Relaxed structures: Fm-3m MgO(100) on Pm-3m BaZrO3(100)

2 cells of MgO(100) on 1 of BaZrO3(100), with [010] along [010]; the film is strained by +0.2% and +0.2% in the plane and +0.1% along its normal. The learned potential PET-MAD placed the film on the substrate, for up to three pairs of terminations. DFT then relaxed up to 6 Å on each side of the interface, with the rest of the substrate held and the rest of the film rigid, and the same atoms of each slab alone.

The interface (5 Ba, 18 Mg, 33 O and 5 Zr atoms), relaxed in r2SCAN+rVV10:
61
Lattice="4.1947 0 0 0 4.1947 0 0 0 51.2" pbc="T T F"
O 2.089 2.092 6.678
Ba 0.007 0.002 6.828
Zr 2.098 2.097 8.72
O 4.193 2.091 8.745
O 2.095 4.192 8.745
O 2.097 2.096 10.87
Ba 0 4.194 10.893
O 2.097 0 12.96
O 0 2.097 12.96
Zr 2.097 2.097 12.96
Ba 0 0 15.057
O 2.097 2.097 15.057
O 2.097 0 17.154
O 0 2.097 17.154
Zr 2.097 2.097 17.154
Ba 0 0 19.252
O 2.097 2.097 19.252
O 2.098 0 21.348
O 0.001 2.097 21.348
Zr 2.098 2.098 21.338
O 2.097 2.098 23.442
Ba 0.002 0.003 23.51
O 2.098 0.002 25.547
O 0.001 2.1 25.547
Zr 2.099 2.099 25.482
O 2.098 2.1 27.665
Mg 2.098 0.003 27.755
Mg 0.001 2.1 27.755
O 0.001 0.003 27.872
Mg 0.001 0.003 29.876
O 2.098 0.003 29.879
O 0.001 2.1 29.879
Mg 2.099 2.1 29.901
O 0.001 0.003 31.984
Mg 2.099 0.003 31.981
Mg 0.001 2.1 31.981
O 2.099 2.1 31.98
Mg 0.001 0.003 34.078
O 2.099 0.003 34.078
O 0.001 2.101 34.078
Mg 2.099 2.101 34.078
O 0.001 0.003 36.173
Mg 2.099 0.003 36.173
Mg 0.001 2.101 36.173
O 2.099 2.101 36.173
Mg 0.001 0.003 38.267
O 2.099 0.003 38.267
O 0.001 2.101 38.267
Mg 2.099 2.101 38.267
O 0 0.002 40.347
O 2.097 2.099 40.347
Mg 2.097 0.002 40.364
Mg 0 2.099 40.364
O 2.097 0.001 42.438
O 4.194 2.098 42.438
Mg 0 0.001 42.456
Mg 2.098 2.099 42.456
Mg 2.098 0 44.541
Mg 0.001 2.097 44.541
O 0 0 44.559
O 2.098 2.098 44.559

The strained slab of Fm-3m MgO(100) alone (18 Mg and 18 O atoms), relaxed in r2SCAN+rVV10:
36
Lattice="4.1947 0 0 0 4.1947 0 0 0 30.24" pbc="T T F"
O 0.003 0.007 6.709
O 2.1 2.104 6.709
Mg 2.1 0.007 6.751
Mg 0.003 2.104 6.751
Mg 0.003 0.007 8.828
O 2.1 0.007 8.834
O 0.003 2.104 8.834
Mg 2.1 2.104 8.828
O 0.003 0.007 10.928
Mg 2.1 0.007 10.929
Mg 0.003 2.104 10.929
O 2.1 2.104 10.928
Mg 0.003 0.007 13.026
O 2.1 0.007 13.026
O 0.003 2.104 13.026
Mg 2.1 2.104 13.026
O 0.003 0.007 15.12
Mg 2.1 0.007 15.12
Mg 0.003 2.104 15.12
O 2.1 2.104 15.12
Mg 0.003 0.007 17.215
O 2.1 0.007 17.215
O 0.003 2.104 17.215
Mg 2.1 2.104 17.215
O 0.002 0.006 19.294
Mg 2.099 0.006 19.312
Mg 0.002 2.103 19.312
O 2.099 2.103 19.294
Mg 0.002 0.005 21.404
O 2.098 0.005 21.385
O 0.001 2.102 21.385
Mg 2.099 2.102 21.404
O 0.002 0.004 23.506
Mg 2.099 0.004 23.489
Mg 0.002 2.101 23.489
O 2.099 2.102 23.506

The interface (5 Ba, 18 Mg, 33 O and 5 Zr atoms), relaxed in r2SCAN+rVV10:
61
Lattice="4.1947 0 0 0 4.1947 0 0 0 51.2" pbc="T T F"
O 0.002 2.095 6.55
Zr 2.095 2.093 6.578
O 2.101 4.192 6.551
Ba 4.193 4.192 8.485
O 2.1 2.096 8.561
O 0.001 2.095 10.671
Zr 2.095 2.096 10.681
O 2.1 4.194 10.673
Ba 0 0 12.756
O 2.097 2.097 12.756
O 2.097 0 14.853
O 0 2.097 14.853
Zr 2.097 2.097 14.853
Ba 0 0 16.951
O 2.097 2.097 16.951
O 2.097 0 19.048
O 0 2.097 19.048
Zr 2.097 2.097 19.048
Ba 4.192 0.003 21.111
O 2.101 2.096 21.14
O 2.102 0 23.237
O 0.003 2.096 23.237
Zr 2.098 2.1 23.276
Ba 4.194 0.007 25.148
O 2.103 2.092 25.333
Mg 2.106 2.09 27.489
O 0.01 2.088 27.783
O 2.108 4.187 27.783
Mg 0.011 4.185 28.08
Mg 0.01 2.088 29.982
O 2.108 2.089 29.985
O 0.011 4.186 30.017
Mg 2.108 4.186 29.981
O 0.011 2.088 32.089
Mg 2.108 2.089 32.08
Mg 0.011 4.186 32.106
O 2.108 4.186 32.089
Mg 0.011 2.089 34.188
O 2.108 2.089 34.188
O 0.011 4.186 34.188
Mg 2.108 4.186 34.188
O 0.011 2.089 36.283
Mg 2.108 2.089 36.283
Mg 0.011 4.186 36.283
O 2.108 4.186 36.283
Mg 0.011 2.089 38.378
O 2.108 2.089 38.378
O 0.011 4.186 38.378
Mg 2.108 4.186 38.378
O 0.01 2.087 40.457
Mg 2.107 2.087 40.475
Mg 0.01 4.184 40.475
O 2.107 4.185 40.457
O 2.106 2.086 42.548
O 0.009 4.184 42.548
Mg 0.01 2.087 42.566
Mg 2.107 4.184 42.566
O 0.01 2.086 44.669
Mg 2.108 2.085 44.652
Mg 0.01 4.183 44.652
O 2.107 4.183 44.669
